Relaxed structures from a DFT study of O on C's site next to a vacancy of C in SiC (P63mc)

They can include metastable forms and reference structures, such as a clean host or a free molecule. Learned potentials proposed many of the starting structures, and made any amorphous part.

A periodic cell (C198OSi200, charge +2), relaxed in HSE06:
399
Lattice="15.3642 0 0 -7.6821 13.3058 0 0 0 20.1129" pbc="T T T"
Si 7.667 7.975 0.002
C 1.611 2.723 1.842
C 0.091 5.356 1.842
C 0.022 0.034 1.885
C 3.079 0.01 1.884
C 6.145 0.008 1.881
C 9.225 0.004 1.883
C 12.302 0.01 1.882
C -1.507 2.678 1.875
C 4.591 2.69 1.873
C 7.685 2.666 1.884
C 10.768 2.666 1.882
Si 1.876 4.632 1.896
C -3.033 5.325 1.885
C 6.099 5.326 1.901
C 9.216 5.324 1.888
C 4.588 7.942 1.901
C -4.606 7.983 1.887
C -1.525 7.984 1.884
C 1.552 7.954 1.873
C 7.675 7.98 1.893
C -6.145 10.648 1.887
C -3.069 10.647 1.885
C 0.006 10.64 1.881
C 3.078 10.645 1.884
C 6.146 10.642 1.888
Si 0.044 1.835 2.495
Si 3.079 1.782 2.502
Si 6.16 1.779 2.515
Si 9.231 1.778 2.512
Si 12.311 1.786 2.508
Si -1.462 4.443 2.495
Si 7.685 4.429 2.524
Si 10.776 4.436 2.511
Si -3.064 7.1 2.51
Si 0.01 7.098 2.502
Si 6.15 7.099 2.534
Si 9.222 7.099 2.517
Si -4.606 9.76 2.513
Si -1.533 9.759 2.511
Si 1.548 9.768 2.515
Si 4.605 9.763 2.524
Si 7.686 9.759 2.517
Si -6.139 12.425 2.51
Si -3.07 12.421 2.511
Si 0.009 12.424 2.513
Si 3.082 12.428 2.512
Si 6.156 12.437 2.511
Si 4.649 4.396 2.613
Si 3.059 7.152 2.613
C 0.034 1.826 4.397
C 3.067 1.816 4.404
C 6.147 1.781 4.406
C 9.226 1.78 4.404
C 12.308 1.784 4.401
C -1.474 4.439 4.397
C 7.679 4.438 4.412
C 10.775 4.439 4.403
C -3.061 7.098 4.403
C 0.033 7.071 4.404
C 6.146 7.097 4.421
C 9.224 7.099 4.408
C -4.604 9.761 4.405
C -1.526 9.754 4.404
C 1.543 9.755 4.406
C 4.61 9.754 4.412
C 7.687 9.761 4.408
C -6.138 12.428 4.403
C -3.071 12.43 4.404
C 0.006 12.422 4.404
C 3.081 12.423 4.404
C 6.159 12.435 4.403
C 4.588 4.433 4.461
C 3.06 7.08 4.461
O 1.556 4.447 4.711
Si 0.016 0.011 5.026
Si 3.073 0.003 5.033
Si 6.151 0 5.03
Si 9.226 0.004 5.029
Si 12.299 0.008 5.028
Si -1.528 2.666 5.032
Si 7.691 2.662 5.035
Si 10.765 2.665 5.028
Si -3.055 5.331 5.026
Si 9.231 5.328 5.031
Si -4.603 7.988 5.029
Si -1.534 7.983 5.033
Si 7.694 7.991 5.037
Si -6.139 10.648 5.029
Si -3.07 10.647 5.028
Si 0.003 10.65 5.03
Si 3.078 10.652 5.035
Si 6.157 10.653 5.031
Si 1.548 2.628 5.088
Si 4.622 2.644 5.061
Si -0.023 5.35 5.088
Si 3.1 5.338 5.112
Si 6.165 5.337 5.064
Si 1.527 8.003 5.061
Si 4.631 7.993 5.064
C 0.006 0.009 6.909
C 3.077 0.006 6.913
C 6.15 0.003 6.912
C 9.223 0.003 6.912
C 12.296 0.004 6.911
C -1.529 2.666 6.912
C 1.544 2.669 6.932
C 4.615 2.661 6.93
C 7.687 2.663 6.915
C 10.761 2.664 6.911
C -3.062 5.323 6.909
C 0.011 5.326 6.932
C 3.075 5.324 6.947
C 6.151 5.326 6.932
C 9.225 5.324 6.913
C -4.604 7.986 6.912
C -1.529 7.985 6.913
C 1.539 7.989 6.93
C 4.615 7.987 6.932
C 7.687 7.987 6.918
C -6.141 10.649 6.912
C -3.068 10.648 6.911
C 0.005 10.648 6.912
C 3.077 10.648 6.915
C 6.15 10.65 6.913
Si 7.688 0.888 7.547
Si 10.759 0.89 7.545
Si 13.83 0.888 7.546
Si 9.225 3.55 7.546
Si 12.293 3.55 7.546
Si 10.76 6.212 7.543
Si -3.071 8.875 7.544
Si 9.225 8.875 7.547
Si -4.605 11.532 7.544
Si -1.533 11.534 7.545
Si 1.54 11.537 7.547
Si 4.614 11.537 7.546
Si 7.687 11.535 7.543
Si 1.541 0.878 7.557
Si 4.616 0.881 7.555
Si -0.005 3.546 7.564
Si 3.086 3.543 7.576
Si 6.157 3.548 7.558
Si -1.542 6.218 7.557
Si 1.538 6.224 7.576
Si 4.626 6.219 7.572
Si 7.695 6.215 7.555
Si -0.002 8.88 7.555
Si 3.078 8.881 7.558
Si 6.157 8.879 7.555
C 1.538 0.888 9.437
C 4.611 0.886 9.438
C 7.684 0.888 9.434
C 10.757 0.889 9.433
C 13.83 0.888 9.432
C 0.002 3.549 9.44
C 3.076 3.548 9.448
C 6.149 3.549 9.441
C 9.221 3.55 9.434
C 12.293 3.55 9.432
C -1.535 6.211 9.437
C 1.538 6.212 9.448
C 4.612 6.211 9.447
C 7.686 6.212 9.439
C 10.757 6.21 9.432
C -3.071 8.872 9.432
C 0 8.873 9.438
C 3.075 8.873 9.441
C 6.149 8.873 9.439
C 9.221 8.872 9.434
C -4.608 11.533 9.432
C -1.535 11.533 9.432
C 1.538 11.533 9.434
C 4.612 11.534 9.434
C 7.684 11.534 9.432
Si 6.149 -0.001 10.058
Si 9.221 0.002 10.058
Si 12.292 0.001 10.058
Si 15.363 -0.001 10.059
Si 1.537 2.659 10.065
Si 4.615 2.658 10.065
Si 7.687 2.661 10.06
Si 10.756 2.662 10.058
Si 13.825 2.66 10.059
Si -0.002 5.324 10.065
Si 3.076 5.324 10.069
Si 6.152 5.323 10.065
Si 9.222 5.323 10.06
Si 12.29 5.323 10.059
Si -4.608 7.985 10.058
Si -1.538 7.988 10.06
Si 1.537 7.991 10.065
Si 4.613 7.989 10.065
Si 7.686 7.986 10.063
Si -6.144 10.645 10.058
Si -3.072 10.646 10.057
Si 0.001 10.649 10.058
Si 3.075 10.65 10.06
Si 6.148 10.648 10.06
Si -4.607 13.303 10.06
C 9.219 0 11.941
C 12.291 0 11.941
C 1.534 2.658 11.941
C 4.61 2.659 11.943
C 7.684 2.662 11.942
C 10.754 2.661 11.941
C 13.824 2.66 11.938
C -0.004 5.322 11.941
C 3.072 5.322 11.944
C 6.146 5.323 11.945
C 9.217 5.322 11.943
C 12.287 5.323 11.94
C -1.54 7.984 11.94
C 1.535 7.986 11.943
C 4.61 7.984 11.945
C 7.681 7.983 11.945
C 10.753 7.983 11.941
C -3.075 10.644 11.94
C -0.002 10.646 11.939
C 3.074 10.646 11.942
C 6.145 10.644 11.943
C 9.217 10.643 11.941
C -4.61 13.303 11.94
C -1.536 13.304 11.939
C 7.68 13.303 11.94
Si -0.006 1.77 12.566
Si 3.072 1.77 12.567
Si 6.149 1.771 12.567
Si 9.219 1.774 12.571
Si 12.288 1.772 12.569
Si -1.543 4.433 12.566
Si 1.533 4.433 12.566
Si 4.61 4.434 12.569
Si 7.681 4.435 12.574
Si 10.751 4.434 12.571
Si -3.076 7.097 12.57
Si -0.004 7.098 12.567
Si 3.072 7.098 12.569
Si 6.145 7.096 12.575
Si 9.217 7.096 12.574
Si -4.611 9.757 12.571
Si -1.538 9.759 12.569
Si 1.535 9.763 12.567
Si 4.608 9.758 12.574
Si 7.681 9.757 12.574
Si -6.148 12.416 12.57
Si -3.073 12.417 12.569
Si 0 12.419 12.57
Si 3.072 12.419 12.571
Si 6.143 12.416 12.571
C -0.01 1.767 14.452
C 3.07 1.769 14.453
C 6.149 1.768 14.453
C 9.216 1.773 14.462
C 12.285 1.771 14.46
C -1.548 4.431 14.452
C 1.528 4.431 14.45
C 4.606 4.432 14.455
C 7.676 4.434 14.467
C 10.747 4.434 14.462
C -3.078 7.095 14.461
C -0.006 7.097 14.453
C 3.068 7.096 14.455
C 6.141 7.094 14.467
C 9.213 7.095 14.466
C -4.613 9.756 14.463
C -1.54 9.758 14.46
C 1.533 9.764 14.453
C 4.605 9.753 14.467
C 7.678 9.754 14.466
C -6.15 12.415 14.461
C -3.074 12.416 14.46
C -0.002 12.418 14.46
C 3.07 12.418 14.462
C 6.14 12.413 14.462
Si 9.216 -0.001 15.081
Si 1.526 2.652 15.059
Si 4.613 2.653 15.061
Si 7.68 2.658 15.08
Si 10.751 2.66 15.081
Si 13.82 2.657 15.074
Si -0.013 5.318 15.059
Si 3.067 5.319 15.061
Si 6.137 5.32 15.084
Si 9.211 5.321 15.086
Si 12.282 5.32 15.077
Si -1.542 7.984 15.076
Si 1.531 7.992 15.061
Si 4.603 7.977 15.084
Si 7.677 7.981 15.088
Si 10.75 7.982 15.084
Si -3.076 10.643 15.081
Si -0.003 10.645 15.078
Si 3.069 10.645 15.08
Si 6.141 10.639 15.086
Si 9.214 10.641 15.084
Si -4.612 13.301 15.076
Si -1.538 13.303 15.078
Si 4.605 13.303 15.081
Si 7.676 13.299 15.077
C 1.521 2.645 16.938
C 4.617 2.648 16.938
C -0.021 5.317 16.938
C 3.054 5.312 16.943
C 1.529 7.997 16.938
C 7.679 2.658 16.969
C 10.75 2.659 16.969
C 13.82 2.657 16.961
C 6.127 5.319 16.979
C 9.206 5.321 16.976
C 12.278 5.32 16.964
C -1.544 7.985 16.963
C 4.597 7.97 16.979
C 7.671 7.978 16.978
C 10.747 7.981 16.973
C -3.077 10.642 16.97
C -0.004 10.645 16.967
C 3.068 10.644 16.969
C 6.138 10.635 16.976
C 9.212 10.64 16.973
C -4.612 13.299 16.963
C -1.538 13.302 16.967
C 1.533 13.304 16.969
C 4.605 13.303 16.969
C 7.673 13.296 16.964
Si 3.07 3.518 17.523
Si 1.508 6.222 17.523
Si 1.529 0.874 17.576
Si 4.607 0.881 17.584
Si 7.679 0.884 17.593
Si 10.752 0.886 17.594
Si 13.824 0.884 17.59
Si -0.006 3.545 17.568
Si 6.14 3.541 17.586
Si 9.214 3.546 17.596
Si 12.286 3.547 17.59
Si -1.552 6.21 17.576
Si 4.578 6.192 17.598
Si 7.666 6.204 17.604
Si 10.744 6.207 17.597
Si -3.08 8.869 17.595
Si -0.007 8.872 17.584
Si 3.064 8.87 17.586
Si 6.133 8.86 17.603
Si 9.21 8.866 17.6
Si -4.614 11.527 17.595
Si -1.541 11.53 17.593
Si 1.532 11.531 17.593
Si 4.604 11.529 17.596
Si 7.674 11.524 17.597
C 3.072 3.479 19.38
C 1.476 6.244 19.38
C 1.528 0.864 19.471
C 4.608 0.881 19.486
C 7.681 0.886 19.489
C 10.755 0.887 19.489
C 13.828 0.888 19.486
C 6.139 3.541 19.486
C 9.215 3.546 19.491
C 12.292 3.548 19.486
C 0.006 3.552 19.467
C -1.561 6.215 19.471
C 4.532 6.165 19.531
C 7.649 6.198 19.505
C 10.741 6.205 19.495
C 6.119 8.848 19.505
C -3.08 8.87 19.491
C -0.006 8.873 19.486
C 3.063 8.869 19.486
C 9.205 8.863 19.496
C -4.614 11.527 19.491
C -1.539 11.53 19.49
C 1.534 11.532 19.489
C 4.605 11.53 19.491
C 7.671 11.522 19.495
Si 1.544 2.636 20.046
Si 2.917 5.233 19.971
Si -0.018 5.342 20.046
Si 9.22 0.001 20.106
Si 12.292 0.002 20.105
Si -1.53 2.665 20.094
Si 4.603 2.658 20.072
Si 7.681 2.658 20.104
Si 10.757 2.661 20.105
Si 6.104 5.305 20.11
Si 9.203 5.318 20.109
Si 12.284 5.321 20.104
Si -1.542 7.985 20.102
Si 1.53 7.98 20.072
Si 4.573 7.956 20.11
Si 10.748 7.981 20.11
Si -3.076 10.643 20.108
Si -0.002 10.646 20.102
Si 3.07 10.646 20.104
Si 6.134 10.634 20.109
Si 9.212 10.64 20.11
Si -4.611 13.301 20.102
Si -1.536 13.304 20.102
Si 7.677 13.301 20.104

A periodic cell (C198OSi200, charge +1, net moment 1 μB), relaxed in HSE06:
399
Lattice="15.3642 0 0 -7.6821 13.3058 0 0 0 20.1129" pbc="T T T"
Si -3.031 5.303 0.006
Si 9.233 5.317 0
Si -4.589 7.972 0.005
Si -1.498 7.957 0.006
Si 7.692 7.979 -0.001
Si -6.137 10.639 -0.001
Si -3.061 10.636 0
C 3.048 0.038 1.887
C 6.131 0.015 1.883
C 9.21 0.005 1.885
C 13.808 2.622 1.875
C 1.44 2.75 1.851
C 4.569 2.685 1.878
C 7.663 2.667 1.883
C 10.747 2.659 1.885
C -3.001 5.303 1.902
C 6.1 5.325 1.887
C 9.226 5.319 1.89
C 2.947 5.361 1.851
C -1.485 7.932 1.902
C -4.585 7.969 1.895
C 1.56 8.021 1.875
C 4.609 7.988 1.885
C 7.689 7.979 1.888
C -6.138 10.641 1.888
C -3.066 10.641 1.89
C 6.147 10.644 1.886
C -0.002 10.653 1.885
C 3.076 10.655 1.883
C 4.602 13.298 1.883
C 7.678 13.303 1.885
Si 1.033 4.725 1.975
Si -0.013 1.777 2.494
Si 6.116 1.792 2.507
Si 9.203 1.78 2.511
Si 12.271 1.759 2.511
Si 3.005 1.853 2.491
Si 7.66 4.438 2.51
Si 10.774 4.426 2.519
Si 4.507 4.455 2.491
Si -3.042 7.079 2.526
Si 3.064 7.106 2.494
Si 6.141 7.1 2.508
Si 9.228 7.094 2.515
Si -1.519 9.747 2.519
Si -4.602 9.751 2.515
Si 1.539 9.783 2.511
Si 4.608 9.762 2.51
Si 7.685 9.756 2.512
Si -6.151 12.421 2.508
Si -3.086 12.437 2.51
Si -0.013 12.43 2.511
Si 3.065 12.424 2.512
Si 6.142 12.418 2.51
Si -1.486 4.351 2.572
Si 0.097 7.097 2.571
C 0.003 1.812 4.404
C 3.036 1.827 4.398
C 6.125 1.786 4.402
C 9.208 1.78 4.405
C 12.287 1.775 4.407
C 4.545 4.441 4.398
C 7.662 4.439 4.403
C 10.76 4.435 4.41
C -3.064 7.091 4.417
C 3.042 7.075 4.404
C 6.137 7.099 4.403
C 9.218 7.097 4.407
C -4.61 9.758 4.407
C -1.534 9.754 4.41
C 1.533 9.762 4.407
C 4.6 9.755 4.404
C 7.68 9.759 4.405
C -6.152 12.425 4.403
C -3.086 12.435 4.403
C -0.01 12.425 4.405
C 3.066 12.423 4.405
C 6.143 12.428 4.404
C -1.514 4.422 4.454
C 0.023 7.084 4.454
O 1.523 4.443 4.721
Si -0.001 0.004 5.029
Si 3.056 0.013 5.022
Si 6.136 0.009 5.026
Si 9.211 0.005 5.027
Si 12.285 0 5.03
Si 4.596 2.669 5.029
Si 7.67 2.665 5.026
Si 10.747 2.661 5.031
Si 6.126 5.331 5.023
Si 9.211 5.325 5.026
Si -4.61 7.984 5.031
Si 4.606 7.983 5.029
Si 7.68 7.985 5.026
Si 6.144 10.646 5.027
Si 9.216 10.646 5.026
Si -3.079 10.651 5.026
Si -0.003 10.652 5.031
Si 3.07 10.651 5.03
Si 1.52 2.631 5.084
Si 13.813 2.647 5.055
Si -0.034 5.342 5.096
Si 12.285 5.325 5.05
Si 3.09 5.352 5.084
Si -1.542 7.988 5.05
Si 1.541 8.004 5.054
C 3.066 0.009 6.908
C 6.14 0.005 6.911
C 9.213 0.003 6.912
C 12.287 0.001 6.914
C 15.36 0.004 6.913
C 1.527 2.668 6.932
C 4.6 2.667 6.912
C 7.675 2.664 6.911
C 10.75 2.662 6.915
C 13.821 2.657 6.93
C -0.003 5.324 6.943
C 3.062 5.327 6.932
C 6.134 5.324 6.908
C 9.213 5.323 6.911
C 12.287 5.324 6.928
C -4.611 7.985 6.915
C -1.54 7.987 6.928
C 1.537 7.991 6.93
C 4.604 7.985 6.913
C 7.679 7.985 6.911
C -6.148 10.647 6.911
C -3.076 10.649 6.911
C -0.003 10.649 6.915
C 3.07 10.648 6.914
C 6.142 10.647 6.911
Si 4.606 0.889 7.543
Si 7.678 0.89 7.543
Si 10.75 0.888 7.545
Si 9.212 3.549 7.544
Si 6.142 3.55 7.543
Si 7.678 6.211 7.54
Si 10.746 6.213 7.549
Si -3.08 8.877 7.549
Si 6.145 8.874 7.542
Si 9.216 8.872 7.543
Si -4.612 11.535 7.54
Si -1.54 11.537 7.544
Si 1.533 11.536 7.545
Si 4.607 11.533 7.544
Si 7.679 11.531 7.542
Si 1.531 0.879 7.555
Si 13.821 0.881 7.553
Si -0.016 3.545 7.57
Si 3.075 3.547 7.561
Si 12.281 3.548 7.554
Si -1.552 6.218 7.565
Si 1.532 6.225 7.57
Si 4.614 6.218 7.555
Si -0.004 8.88 7.554
Si 3.075 8.88 7.553
C 1.534 0.888 9.437
C 4.606 0.889 9.432
C 7.679 0.889 9.433
C 10.753 0.888 9.435
C 13.826 0.885 9.439
C -0.004 3.549 9.446
C 9.215 3.549 9.433
C 12.288 3.549 9.44
C 3.07 3.55 9.44
C 6.143 3.55 9.432
C -1.54 6.211 9.445
C 1.534 6.213 9.446
C 4.608 6.211 9.437
C 7.679 6.21 9.431
C 10.751 6.211 9.437
C -3.076 8.873 9.437
C -0.002 8.874 9.44
C 3.073 8.873 9.439
C 6.145 8.871 9.432
C 9.217 8.872 9.433
C -4.611 11.534 9.431
C -1.539 11.534 9.433
C 1.535 11.534 9.435
C 4.609 11.532 9.433
C 7.681 11.532 9.432
Si 3.073 -0.001 10.058
Si 6.144 0.002 10.057
Si 9.216 0.002 10.057
Si 12.288 -0.001 10.058
Si 1.535 2.66 10.064
Si 4.61 2.661 10.058
Si 7.68 2.662 10.057
Si 10.75 2.661 10.059
Si 13.822 2.659 10.063
Si -0.004 5.325 10.067
Si 3.073 5.325 10.064
Si 6.147 5.323 10.058
Si 9.215 5.323 10.058
Si 12.285 5.323 10.063
Si -1.54 7.989 10.063
Si 1.536 7.99 10.063
Si 4.61 7.988 10.06
Si 7.682 7.984 10.056
Si 10.752 7.985 10.06
Si -6.146 10.645 10.056
Si -3.075 10.647 10.058
Si -0.002 10.649 10.059
Si 3.072 10.649 10.058
Si 6.145 10.645 10.056
Si 7.679 13.303 10.06
C 6.145 0 11.941
C 9.217 0.001 11.941
C 1.538 2.659 11.941
C 4.611 2.66 11.939
C 7.682 2.662 11.941
C 10.753 2.662 11.941
C 13.826 2.659 11.942
C -3.074 5.323 11.944
C 0 5.322 11.944
C 3.075 5.323 11.941
C 6.148 5.323 11.94
C 9.219 5.323 11.943
C -4.609 7.983 11.944
C -1.537 7.985 11.944
C 1.537 7.986 11.942
C 4.612 7.985 11.941
C 7.684 7.983 11.941
C -6.144 10.643 11.941
C -3.073 10.644 11.943
C -0.002 10.647 11.941
C 3.074 10.646 11.94
C 6.147 10.644 11.94
C -7.681 13.303 11.941
C -4.608 13.304 11.94
C 4.609 13.304 11.94
Si 0 1.771 12.568
Si 3.077 1.771 12.567
Si 6.147 1.773 12.571
Si 9.217 1.774 12.571
Si 12.287 1.771 12.568
Si -1.538 4.434 12.569
Si 1.539 4.434 12.567
Si 4.614 4.434 12.567
Si 7.684 4.435 12.572
Si 10.755 4.435 12.574
Si -3.072 7.096 12.575
Si 0 7.099 12.569
Si 3.076 7.099 12.568
Si 6.149 7.097 12.571
Si 9.22 7.096 12.574
Si -4.608 9.757 12.574
Si -1.536 9.758 12.574
Si 1.537 9.763 12.568
Si 4.611 9.759 12.57
Si 7.684 9.757 12.571
Si -6.144 12.416 12.571
Si -3.071 12.417 12.572
Si 0 12.42 12.571
Si 3.072 12.419 12.57
Si 6.145 12.417 12.57
C 0.002 1.77 14.454
C 3.08 1.768 14.454
C 6.149 1.772 14.461
C 9.219 1.774 14.462
C 12.287 1.769 14.453
C -1.535 4.432 14.455
C 1.542 4.432 14.451
C 4.618 4.432 14.454
C 7.688 4.435 14.463
C 10.759 4.434 14.466
C -3.068 7.094 14.466
C 0.004 7.097 14.455
C 3.078 7.098 14.454
C 6.151 7.096 14.461
C 9.223 7.095 14.466
C -4.606 9.754 14.466
C -1.533 9.754 14.466
C 1.539 9.764 14.453
C 4.612 9.758 14.46
C 7.686 9.756 14.463
C -6.143 12.415 14.461
C -3.069 12.414 14.463
C 0.001 12.419 14.462
C 3.073 12.419 14.46
C 6.147 12.417 14.46
Si 6.147 -0.001 15.083
Si 9.219 0 15.082
Si 1.544 2.655 15.065
Si 4.613 2.659 15.078
Si 7.684 2.66 15.083
Si 10.756 2.659 15.082
Si 13.823 2.654 15.065
Si -3.066 5.32 15.086
Si 0.004 5.32 15.066
Si 3.082 5.32 15.065
Si 6.152 5.321 15.081
Si 9.224 5.322 15.088
Si -4.604 7.981 15.089
Si -1.531 7.979 15.086
Si 1.541 7.991 15.066
Si 4.614 7.984 15.079
Si 7.687 7.982 15.086
Si -6.142 10.642 15.086
Si -3.069 10.64 15.088
Si 0.003 10.645 15.082
Si 3.075 10.646 15.08
Si 6.149 10.643 15.083
Si -7.68 13.302 15.079
Si -4.605 13.301 15.081
Si 4.609 13.303 15.08
C 1.547 2.649 16.942
C 13.819 2.648 16.941
C 0.014 5.314 16.945
C 3.088 5.319 16.942
C 1.543 7.998 16.941
C 6.147 -0.001 16.97
C 9.22 0 16.969
C 4.612 2.66 16.964
C 7.684 2.661 16.97
C 10.756 2.658 16.969
C -3.058 5.318 16.976
C 6.155 5.321 16.966
C 9.229 5.321 16.976
C -4.598 7.977 16.979
C -1.525 7.973 16.976
C 4.616 7.984 16.964
C 7.69 7.981 16.973
C -6.139 10.64 16.973
C -3.066 10.637 16.976
C 0.003 10.645 16.969
C 3.077 10.647 16.966
C 6.15 10.642 16.969
C -7.679 13.3 16.964
C -4.604 13.299 16.966
C 4.61 13.302 16.966
Si -0.001 3.523 17.538
Si 1.558 6.223 17.538
Si 1.541 0.88 17.585
Si 4.61 0.887 17.594
Si 7.683 0.887 17.596
Si 10.757 0.884 17.595
Si 13.829 0.88 17.587
Si 3.072 3.549 17.578
Si 6.147 3.548 17.594
Si 9.221 3.545 17.598
Si 12.296 3.541 17.591
Si -1.511 6.195 17.599
Si 4.618 6.21 17.586
Si 7.69 6.206 17.601
Si 10.77 6.203 17.607
Si -3.059 8.861 17.607
Si 0.009 8.87 17.591
Si 3.08 8.873 17.587
Si 6.152 8.868 17.597
Si 9.228 8.865 17.603
Si -4.602 11.527 17.601
Si -1.533 11.531 17.598
Si 1.54 11.532 17.595
Si 4.613 11.53 17.594
Si 7.687 11.527 17.597
C -0.008 3.491 19.394
C 1.582 6.246 19.394
C 1.54 0.875 19.478
C 4.606 0.892 19.488
C 7.68 0.888 19.49
C 10.755 0.884 19.489
C 13.827 0.875 19.483
C 6.14 3.549 19.488
C 9.219 3.545 19.492
C 12.296 3.537 19.487
C 3.06 3.556 19.473
C -1.477 6.175 19.517
C 4.622 6.213 19.478
C 7.693 6.204 19.497
C 10.785 6.196 19.505
C -3.046 8.851 19.505
C 0.012 8.873 19.487
C 3.083 8.877 19.483
C 6.155 8.868 19.491
C 9.235 8.861 19.498
C -4.599 11.526 19.497
C -1.533 11.533 19.492
C 1.539 11.533 19.489
C 4.614 11.529 19.488
C 7.689 11.525 19.491
Si 0.12 5.253 19.999
Si 3.072 0.001 20.108
Si 6.142 0.005 20.107
Si 9.216 0.001 20.108
Si 13.83 2.648 20.086
Si 1.518 2.654 20.073
Si 4.594 2.67 20.099
Si 7.676 2.662 20.107
Si 10.755 2.657 20.108
Si 3.069 5.342 20.073
Si 6.144 5.323 20.108
Si 1.549 7.989 20.086
Si 4.615 7.984 20.104
Si 0.004 10.647 20.108
Si 3.077 10.648 20.106
Si 6.15 10.642 20.109
Si -7.68 13.3 20.104
Si 4.609 13.3 20.106
